Relaxed structures from a DFT study of IrOCp adsorbed on Ir(111)

They can include metastable forms and reference structures, such as a clean host or a free molecule. Learned potentials proposed many of the starting structures, and made any amorphous part.

A slab (C5H5Ir97O), relaxed in rev-vdW-DF2 with the first 64 atoms held:
108
Lattice="10.9144 0 0 -5.4572 9.4522 0 0 0 30" pbc="T T F"
Ir 1.364 0.788 6
Ir 4.093 0.788 6
Ir 6.822 0.788 6
Ir 9.55 0.788 6
Ir 0 3.151 6
Ir 2.729 3.151 6
Ir 5.457 3.151 6
Ir 8.186 3.151 6
Ir -1.364 5.514 6
Ir 1.364 5.514 6
Ir 4.093 5.514 6
Ir 6.822 5.514 6
Ir -2.729 7.877 6
Ir 0 7.877 6
Ir 2.729 7.877 6
Ir 5.457 7.877 6
Ir 0 0 8.228
Ir 2.729 0 8.228
Ir 5.457 0 8.228
Ir 8.186 0 8.228
Ir -1.364 2.363 8.228
Ir 1.364 2.363 8.228
Ir 4.093 2.363 8.228
Ir 6.822 2.363 8.228
Ir -2.729 4.726 8.228
Ir 0 4.726 8.228
Ir 2.729 4.726 8.228
Ir 5.457 4.726 8.228
Ir -4.093 7.089 8.228
Ir -1.364 7.089 8.228
Ir 1.364 7.089 8.228
Ir 4.093 7.089 8.228
Ir 0 1.575 10.456
Ir 2.729 1.575 10.456
Ir 5.457 1.575 10.456
Ir 8.186 1.575 10.456
Ir -1.364 3.938 10.456
Ir 1.364 3.938 10.456
Ir 4.093 3.938 10.456
Ir 6.822 3.938 10.456
Ir -2.729 6.301 10.456
Ir 0 6.301 10.456
Ir 2.729 6.301 10.456
Ir 5.457 6.301 10.456
Ir -4.093 8.665 10.456
Ir -1.364 8.665 10.456
Ir 1.364 8.665 10.456
Ir 4.093 8.665 10.456
Ir 1.364 0.788 12.684
Ir 4.093 0.788 12.684
Ir 6.822 0.788 12.684
Ir 9.55 0.788 12.684
Ir 0 3.151 12.684
Ir 2.729 3.151 12.684
Ir 5.457 3.151 12.684
Ir 8.186 3.151 12.684
Ir -1.364 5.514 12.684
Ir 1.364 5.514 12.684
Ir 4.093 5.514 12.684
Ir 6.822 5.514 12.684
Ir -2.729 7.877 12.684
Ir 0 7.877 12.684
Ir 2.729 7.877 12.684
Ir 5.457 7.877 12.684
Ir 5.465 0.026 14.939
Ir 8.189 0.013 14.915
Ir 1.367 2.362 14.897
Ir 4.098 2.358 14.891
Ir 6.816 2.368 14.901
Ir 9.542 2.359 14.906
Ir -2.716 4.72 14.888
Ir 0.01 4.724 14.888
Ir 2.761 4.707 14.937
Ir 5.463 4.713 14.918
Ir -4.087 7.087 14.892
Ir -1.352 7.088 14.891
Ir 1.377 7.091 14.904
Ir 4.099 7.086 14.902
Ir -5.456 9.449 14.897
Ir -2.721 9.445 14.893
Ir 2.675 1.539 17.057
Ir -0.002 1.568 17.081
Ir 8.215 1.568 17.124
Ir -1.316 3.947 17.067
Ir 1.368 3.932 17.084
Ir 6.872 4.017 17.103
Ir -2.707 6.302 17.077
Ir 0.016 6.291 17.082
Ir 2.754 6.283 17.087
Ir 5.475 6.32 17.081
Ir -4.087 8.648 17.085
Ir -1.364 8.633 17.078
Ir 1.383 8.629 17.084
Ir 4.103 8.653 17.088
Ir 5.413 1.494 17.21
Ir 4.115 3.927 17.169
O 4.826 2.729 18.743
Ir 6.8 2.506 19.205
H 9.324 1.157 19.992
H -1.731 3.858 20.162
C 8.498 1.724 20.415
C 8.425 3.157 20.505
H 7.043 0.116 21.026
C 7.3 1.171 20.985
C 7.165 3.494 21.117
H 6.804 4.498 21.324
C 6.478 2.258 21.404
H 5.474 2.172 21.813

A slab (C5H5Ir97O), relaxed in rev-vdW-DF2 with the first 64 atoms held:
108
Lattice="10.9144 0 0 -5.4572 9.4522 0 0 0 30" pbc="T T F"
Ir 1.364 0.788 6
Ir 4.093 0.788 6
Ir 6.822 0.788 6
Ir 9.55 0.788 6
Ir 0 3.151 6
Ir 2.729 3.151 6
Ir 5.457 3.151 6
Ir 8.186 3.151 6
Ir -1.364 5.514 6
Ir 1.364 5.514 6
Ir 4.093 5.514 6
Ir 6.822 5.514 6
Ir -2.729 7.877 6
Ir 0 7.877 6
Ir 2.729 7.877 6
Ir 5.457 7.877 6
Ir 0 0 8.228
Ir 2.729 0 8.228
Ir 5.457 0 8.228
Ir 8.186 0 8.228
Ir -1.364 2.363 8.228
Ir 1.364 2.363 8.228
Ir 4.093 2.363 8.228
Ir 6.822 2.363 8.228
Ir -2.729 4.726 8.228
Ir 0 4.726 8.228
Ir 2.729 4.726 8.228
Ir 5.457 4.726 8.228
Ir -4.093 7.089 8.228
Ir -1.364 7.089 8.228
Ir 1.364 7.089 8.228
Ir 4.093 7.089 8.228
Ir 0 1.575 10.456
Ir 2.729 1.575 10.456
Ir 5.457 1.575 10.456
Ir 8.186 1.575 10.456
Ir -1.364 3.938 10.456
Ir 1.364 3.938 10.456
Ir 4.093 3.938 10.456
Ir 6.822 3.938 10.456
Ir -2.729 6.301 10.456
Ir 0 6.301 10.456
Ir 2.729 6.301 10.456
Ir 5.457 6.301 10.456
Ir -4.093 8.665 10.456
Ir -1.364 8.665 10.456
Ir 1.364 8.665 10.456
Ir 4.093 8.665 10.456
Ir 1.364 0.788 12.684
Ir 4.093 0.788 12.684
Ir 6.822 0.788 12.684
Ir 9.55 0.788 12.684
Ir 0 3.151 12.684
Ir 2.729 3.151 12.684
Ir 5.457 3.151 12.684
Ir 8.186 3.151 12.684
Ir -1.364 5.514 12.684
Ir 1.364 5.514 12.684
Ir 4.093 5.514 12.684
Ir 6.822 5.514 12.684
Ir -2.729 7.877 12.684
Ir 0 7.877 12.684
Ir 2.729 7.877 12.684
Ir 5.457 7.877 12.684
Ir 5.462 0.018 14.924
Ir -1.357 2.356 14.893
Ir 1.367 2.355 14.893
Ir 4.098 2.367 14.911
Ir 6.827 2.364 14.908
Ir -2.726 4.728 14.883
Ir 0.003 4.722 14.897
Ir 2.73 4.731 14.88
Ir 5.461 4.72 14.915
Ir -1.365 7.088 14.892
Ir 1.372 7.089 14.895
Ir 4.119 7.064 14.936
Ir 6.802 7.062 14.939
Ir -2.727 9.441 14.9
Ir 2.734 9.442 14.903
Ir 5.461 9.437 14.9
Ir 2.713 1.536 17.088
Ir 8.23 1.534 17.086
Ir 0.016 1.558 17.082
Ir 5.47 1.592 17.124
Ir -1.345 3.927 17.075
Ir 1.369 3.92 17.073
Ir 4.016 3.897 17.103
Ir 6.924 3.883 17.105
Ir -2.681 6.289 17.073
Ir 0.011 6.29 17.08
Ir 2.704 6.29 17.073
Ir -1.355 8.649 17.081
Ir 1.374 8.648 17.083
Ir -4.081 8.655 17.086
Ir 4.102 8.656 17.09
Ir 5.469 6.268 17.223
O 5.47 5.633 19.038
Ir 5.472 3.674 19.232
H 5.493 0.666 19.748
C 5.479 1.64 20.231
H 3.28 2.086 20.417
H 7.665 2.127 20.46
C 4.307 2.377 20.625
C 6.628 2.399 20.646
C 4.73 3.55 21.329
C 6.168 3.565 21.341
H 4.078 4.315 21.742
H 6.797 4.343 21.766

A slab (C5H5Ir97O), relaxed in rev-vdW-DF2 with the first 64 atoms held:
108
Lattice="10.9144 0 0 -5.4572 9.4522 0 0 0 30" pbc="T T F"
Ir 1.364 0.788 6
Ir 4.093 0.788 6
Ir 6.822 0.788 6
Ir 9.55 0.788 6
Ir 0 3.151 6
Ir 2.729 3.151 6
Ir 5.457 3.151 6
Ir 8.186 3.151 6
Ir -1.364 5.514 6
Ir 1.364 5.514 6
Ir 4.093 5.514 6
Ir 6.822 5.514 6
Ir -2.729 7.877 6
Ir 0 7.877 6
Ir 2.729 7.877 6
Ir 5.457 7.877 6
Ir 0 0 8.228
Ir 2.729 0 8.228
Ir 5.457 0 8.228
Ir 8.186 0 8.228
Ir -1.364 2.363 8.228
Ir 1.364 2.363 8.228
Ir 4.093 2.363 8.228
Ir 6.822 2.363 8.228
Ir -2.729 4.726 8.228
Ir 0 4.726 8.228
Ir 2.729 4.726 8.228
Ir 5.457 4.726 8.228
Ir -4.093 7.089 8.228
Ir -1.364 7.089 8.228
Ir 1.364 7.089 8.228
Ir 4.093 7.089 8.228
Ir 0 1.575 10.456
Ir 2.729 1.575 10.456
Ir 5.457 1.575 10.456
Ir 8.186 1.575 10.456
Ir -1.364 3.938 10.456
Ir 1.364 3.938 10.456
Ir 4.093 3.938 10.456
Ir 6.822 3.938 10.456
Ir -2.729 6.301 10.456
Ir 0 6.301 10.456
Ir 2.729 6.301 10.456
Ir 5.457 6.301 10.456
Ir -4.093 8.665 10.456
Ir -1.364 8.665 10.456
Ir 1.364 8.665 10.456
Ir 4.093 8.665 10.456
Ir 1.364 0.788 12.684
Ir 4.093 0.788 12.684
Ir 6.822 0.788 12.684
Ir 9.55 0.788 12.684
Ir 0 3.151 12.684
Ir 2.729 3.151 12.684
Ir 5.457 3.151 12.684
Ir 8.186 3.151 12.684
Ir -1.364 5.514 12.684
Ir 1.364 5.514 12.684
Ir 4.093 5.514 12.684
Ir 6.822 5.514 12.684
Ir -2.729 7.877 12.684
Ir 0 7.877 12.684
Ir 2.729 7.877 12.684
Ir 5.457 7.877 12.684
Ir 0.008 0 14.893
Ir -1.356 2.363 14.895
Ir 1.38 2.369 14.892
Ir 4.103 2.366 14.907
Ir 6.828 2.362 14.899
Ir -2.724 4.725 14.896
Ir 0.012 4.718 14.884
Ir 5.459 4.73 14.898
Ir 2.732 4.752 14.93
Ir -4.089 7.09 14.902
Ir -1.354 7.086 14.905
Ir 1.359 7.087 14.895
Ir 4.084 7.084 14.913
Ir -2.703 9.449 14.912
Ir 0.02 9.441 14.932
Ir 2.728 9.445 14.904
Ir 0.025 1.581 17.081
Ir 2.741 1.583 17.083
Ir 5.473 1.601 17.085
Ir 8.209 1.593 17.078
Ir -1.352 3.928 17.078
Ir 1.371 3.927 17.076
Ir 6.831 3.935 17.089
Ir 4.1 3.952 17.088
Ir -2.756 6.285 17.077
Ir -0.056 6.256 17.104
Ir 5.476 6.299 17.091
Ir -4.066 8.668 17.079
Ir -1.363 8.655 17.13
Ir 4.166 8.696 17.056
Ir 2.716 6.288 17.175
Ir 1.405 8.704 17.196
O 2.07 7.533 18.739
Ir 0.091 7.708 19.239
H -2.363 9.159 20.029
H -2.363 6.451 20.141
C -1.572 8.542 20.448
C -1.572 7.104 20.506
C -0.354 9.019 21.046
H 5.412 0.606 21.121
C -0.34 6.688 21.126
H -0.034 5.662 21.315
C 0.405 7.88 21.444
H 1.408 7.904 21.862

A slab (C5H5Ir97O), relaxed in rev-vdW-DF2 with the first 64 atoms held:
108
Lattice="10.9144 0 0 -5.4572 9.4522 0 0 0 30" pbc="T T F"
Ir 1.364 0.788 6
Ir 4.093 0.788 6
Ir 6.822 0.788 6
Ir 9.55 0.788 6
Ir 0 3.151 6
Ir 2.729 3.151 6
Ir 5.457 3.151 6
Ir 8.186 3.151 6
Ir -1.364 5.514 6
Ir 1.364 5.514 6
Ir 4.093 5.514 6
Ir 6.822 5.514 6
Ir -2.729 7.877 6
Ir 0 7.877 6
Ir 2.729 7.877 6
Ir 5.457 7.877 6
Ir 0 0 8.228
Ir 2.729 0 8.228
Ir 5.457 0 8.228
Ir 8.186 0 8.228
Ir -1.364 2.363 8.228
Ir 1.364 2.363 8.228
Ir 4.093 2.363 8.228
Ir 6.822 2.363 8.228
Ir -2.729 4.726 8.228
Ir 0 4.726 8.228
Ir 2.729 4.726 8.228
Ir 5.457 4.726 8.228
Ir -4.093 7.089 8.228
Ir -1.364 7.089 8.228
Ir 1.364 7.089 8.228
Ir 4.093 7.089 8.228
Ir 0 1.575 10.456
Ir 2.729 1.575 10.456
Ir 5.457 1.575 10.456
Ir 8.186 1.575 10.456
Ir -1.364 3.938 10.456
Ir 1.364 3.938 10.456
Ir 4.093 3.938 10.456
Ir 6.822 3.938 10.456
Ir -2.729 6.301 10.456
Ir 0 6.301 10.456
Ir 2.729 6.301 10.456
Ir 5.457 6.301 10.456
Ir -4.093 8.665 10.456
Ir -1.364 8.665 10.456
Ir 1.364 8.665 10.456
Ir 4.093 8.665 10.456
Ir 1.364 0.788 12.684
Ir 4.093 0.788 12.684
Ir 6.822 0.788 12.684
Ir 9.55 0.788 12.684
Ir 0 3.151 12.684
Ir 2.729 3.151 12.684
Ir 5.457 3.151 12.684
Ir 8.186 3.151 12.684
Ir -1.364 5.514 12.684
Ir 1.364 5.514 12.684
Ir 4.093 5.514 12.684
Ir 6.822 5.514 12.684
Ir -2.729 7.877 12.684
Ir 0 7.877 12.684
Ir 2.729 7.877 12.684
Ir 5.457 7.877 12.684
Ir 2.73 0 14.887
Ir 5.469 0.001 14.889
Ir 1.376 2.358 14.895
Ir 4.104 2.397 14.914
Ir 6.821 2.369 14.908
Ir 9.55 2.354 14.889
Ir 0.003 4.713 14.895
Ir 2.743 4.728 14.913
Ir 5.465 4.719 14.918
Ir 8.185 4.708 14.908
Ir -1.364 7.08 14.884
Ir 1.377 7.08 14.892
Ir 4.095 7.077 14.918
Ir 6.821 7.08 14.887
Ir 2.753 9.431 14.944
Ir 5.437 9.429 14.933
Ir 5.458 1.529 17.05
Ir 0.013 1.57 17.078
Ir 2.733 1.569 17.071
Ir 8.2 1.567 17.081
Ir -1.34 3.915 17.077
Ir 1.355 3.89 17.084
Ir 2.563 6.244 17.119
Ir -2.7 6.304 17.067
Ir -0.027 6.292 17.07
Ir 5.611 6.261 17.06
Ir 1.335 8.648 17.071
Ir -4.041 8.666 17.068
Ir -1.358 8.652 17.073
Ir 6.855 3.893 17.207
Ir 4.101 8.7 17.245
Ir 4.115 3.943 17.346
Ir 4.13 6.407 18.992
O 4.186 8.288 19.199
C 6.294 3.714 19.33
C 4.783 3.629 19.4
H 6.848 2.792 19.558
H 4.363 2.651 19.671
C 6.672 4.881 20.106
H 7.703 5.209 20.245
C 4.342 4.774 20.264
C 5.56 5.484 20.682
H 3.466 4.656 20.913
H 5.601 6.292 21.413

A slab (C5H5Ir97O), relaxed in rev-vdW-DF2 with the first 64 atoms held:
108
Lattice="10.9144 0 0 -5.4572 9.4522 0 0 0 30" pbc="T T F"
Ir 1.364 0.788 6
Ir 4.093 0.788 6
Ir 6.822 0.788 6
Ir 9.55 0.788 6
Ir 0 3.151 6
Ir 2.729 3.151 6
Ir 5.457 3.151 6
Ir 8.186 3.151 6
Ir -1.364 5.514 6
Ir 1.364 5.514 6
Ir 4.093 5.514 6
Ir 6.822 5.514 6
Ir -2.729 7.877 6
Ir 0 7.877 6
Ir 2.729 7.877 6
Ir 5.457 7.877 6
Ir 0 0 8.228
Ir 2.729 0 8.228
Ir 5.457 0 8.228
Ir 8.186 0 8.228
Ir -1.364 2.363 8.228
Ir 1.364 2.363 8.228
Ir 4.093 2.363 8.228
Ir 6.822 2.363 8.228
Ir -2.729 4.726 8.228
Ir 0 4.726 8.228
Ir 2.729 4.726 8.228
Ir 5.457 4.726 8.228
Ir -4.093 7.089 8.228
Ir -1.364 7.089 8.228
Ir 1.364 7.089 8.228
Ir 4.093 7.089 8.228
Ir 0 1.575 10.456
Ir 2.729 1.575 10.456
Ir 5.457 1.575 10.456
Ir 8.186 1.575 10.456
Ir -1.364 3.938 10.456
Ir 1.364 3.938 10.456
Ir 4.093 3.938 10.456
Ir 6.822 3.938 10.456
Ir -2.729 6.301 10.456
Ir 0 6.301 10.456
Ir 2.729 6.301 10.456
Ir 5.457 6.301 10.456
Ir -4.093 8.665 10.456
Ir -1.364 8.665 10.456
Ir 1.364 8.665 10.456
Ir 4.093 8.665 10.456
Ir 1.364 0.788 12.684
Ir 4.093 0.788 12.684
Ir 6.822 0.788 12.684
Ir 9.55 0.788 12.684
Ir 0 3.151 12.684
Ir 2.729 3.151 12.684
Ir 5.457 3.151 12.684
Ir 8.186 3.151 12.684
Ir -1.364 5.514 12.684
Ir 1.364 5.514 12.684
Ir 4.093 5.514 12.684
Ir 6.822 5.514 12.684
Ir -2.729 7.877 12.684
Ir 0 7.877 12.684
Ir 2.729 7.877 12.684
Ir 5.457 7.877 12.684
Ir 8.19 0.018 14.924
Ir -1.359 2.364 14.908
Ir 1.371 2.356 14.893
Ir 4.096 2.355 14.893
Ir 6.826 2.368 14.911
Ir -2.724 4.72 14.916
Ir 0.003 4.728 14.883
Ir 2.732 4.722 14.897
Ir 5.459 4.731 14.881
Ir -4.067 7.064 14.936
Ir -1.384 7.062 14.939
Ir 1.363 7.088 14.892
Ir 4.1 7.089 14.895
Ir -5.452 9.442 14.904
Ir -2.725 9.437 14.9
Ir 0.002 9.441 14.9
Ir 0.044 1.534 17.086
Ir 5.442 1.536 17.089
Ir 2.745 1.559 17.082
Ir 8.198 1.592 17.124
Ir -1.261 3.882 17.105
Ir 1.383 3.927 17.076
Ir 4.098 3.92 17.074
Ir 6.746 3.897 17.104
Ir 0.048 6.289 17.073
Ir 2.74 6.29 17.081
Ir 5.433 6.29 17.074
Ir 1.373 8.649 17.082
Ir 4.103 8.648 17.084
Ir -4.084 8.657 17.09
Ir -1.352 8.655 17.086
Ir -2.717 6.269 17.223
O -2.712 5.636 19.038
Ir 8.203 3.678 19.233
H 8.132 0.671 19.753
C 8.16 1.645 20.234
H -0.55 2.057 20.423
H 5.981 2.165 20.46
C 7.021 2.421 20.648
C 9.341 2.365 20.628
C -1.98 3.545 21.332
C 7.497 3.58 21.342
H -1.317 4.301 21.747
H 6.879 4.368 21.763

A slab (C5H5Ir97O), relaxed in rev-vdW-DF2 with the first 64 atoms held:
108
Lattice="10.9144 0 0 -5.4572 9.4522 0 0 0 30" pbc="T T F"
Ir 1.364 0.788 6
Ir 4.093 0.788 6
Ir 6.822 0.788 6
Ir 9.55 0.788 6
Ir 0 3.151 6
Ir 2.729 3.151 6
Ir 5.457 3.151 6
Ir 8.186 3.151 6
Ir -1.364 5.514 6
Ir 1.364 5.514 6
Ir 4.093 5.514 6
Ir 6.822 5.514 6
Ir -2.729 7.877 6
Ir 0 7.877 6
Ir 2.729 7.877 6
Ir 5.457 7.877 6
Ir 0 0 8.228
Ir 2.729 0 8.228
Ir 5.457 0 8.228
Ir 8.186 0 8.228
Ir -1.364 2.363 8.228
Ir 1.364 2.363 8.228
Ir 4.093 2.363 8.228
Ir 6.822 2.363 8.228
Ir -2.729 4.726 8.228
Ir 0 4.726 8.228
Ir 2.729 4.726 8.228
Ir 5.457 4.726 8.228
Ir -4.093 7.089 8.228
Ir -1.364 7.089 8.228
Ir 1.364 7.089 8.228
Ir 4.093 7.089 8.228
Ir 0 1.575 10.456
Ir 2.729 1.575 10.456
Ir 5.457 1.575 10.456
Ir 8.186 1.575 10.456
Ir -1.364 3.938 10.456
Ir 1.364 3.938 10.456
Ir 4.093 3.938 10.456
Ir 6.822 3.938 10.456
Ir -2.729 6.301 10.456
Ir 0 6.301 10.456
Ir 2.729 6.301 10.456
Ir 5.457 6.301 10.456
Ir -4.093 8.665 10.456
Ir -1.364 8.665 10.456
Ir 1.364 8.665 10.456
Ir 4.093 8.665 10.456
Ir 1.364 0.788 12.684
Ir 4.093 0.788 12.684
Ir 6.822 0.788 12.684
Ir 9.55 0.788 12.684
Ir 0 3.151 12.684
Ir 2.729 3.151 12.684
Ir 5.457 3.151 12.684
Ir 8.186 3.151 12.684
Ir -1.364 5.514 12.684
Ir 1.364 5.514 12.684
Ir 4.093 5.514 12.684
Ir 6.822 5.514 12.684
Ir -2.729 7.877 12.684
Ir 0 7.877 12.684
Ir 2.729 7.877 12.684
Ir 5.457 7.877 12.684
Ir -1.359 2.364 14.892
Ir 1.369 2.355 14.891
Ir 4.099 2.362 14.889
Ir 6.824 2.368 14.89
Ir -2.721 4.746 14.909
Ir -0.006 4.733 14.895
Ir 2.738 4.728 14.888
Ir 5.473 4.739 14.902
Ir -4.075 7.091 14.94
Ir -1.382 7.084 14.906
Ir 1.349 7.075 14.92
Ir 4.114 7.085 14.909
Ir -5.438 9.442 14.906
Ir -2.744 9.423 14.93
Ir -0.014 9.432 14.908
Ir 2.735 9.434 14.907
Ir 0.006 1.597 17.071
Ir 2.743 1.603 17.065
Ir 5.48 1.594 17.076
Ir 8.191 1.571 17.075
Ir -1.347 3.902 17.073
Ir 1.379 3.932 17.071
Ir 4.098 3.929 17.075
Ir 6.838 3.901 17.06
Ir 0.065 6.24 17.137
Ir 2.751 6.281 17.079
Ir 5.468 6.266 17.143
Ir 1.395 8.668 17.082
Ir 4.079 8.681 17.062
Ir -1.356 8.765 17.105
Ir -2.712 6.245 17.238
Ir -4.095 8.708 17.294
Ir -0.756 7.489 19.128
C 6.002 6.59 19.171
C -3.446 6.249 19.27
C 5.952 8.075 19.251
C -3.641 8.612 19.434
H 5.038 8.604 19.54
H 7.713 5.292 19.743
H 1.994 0.155 19.845
H 5.3 6.029 19.802
C -2.728 7.463 19.797
O 0.258 7.925 20.455
H -2.549 7.435 20.894
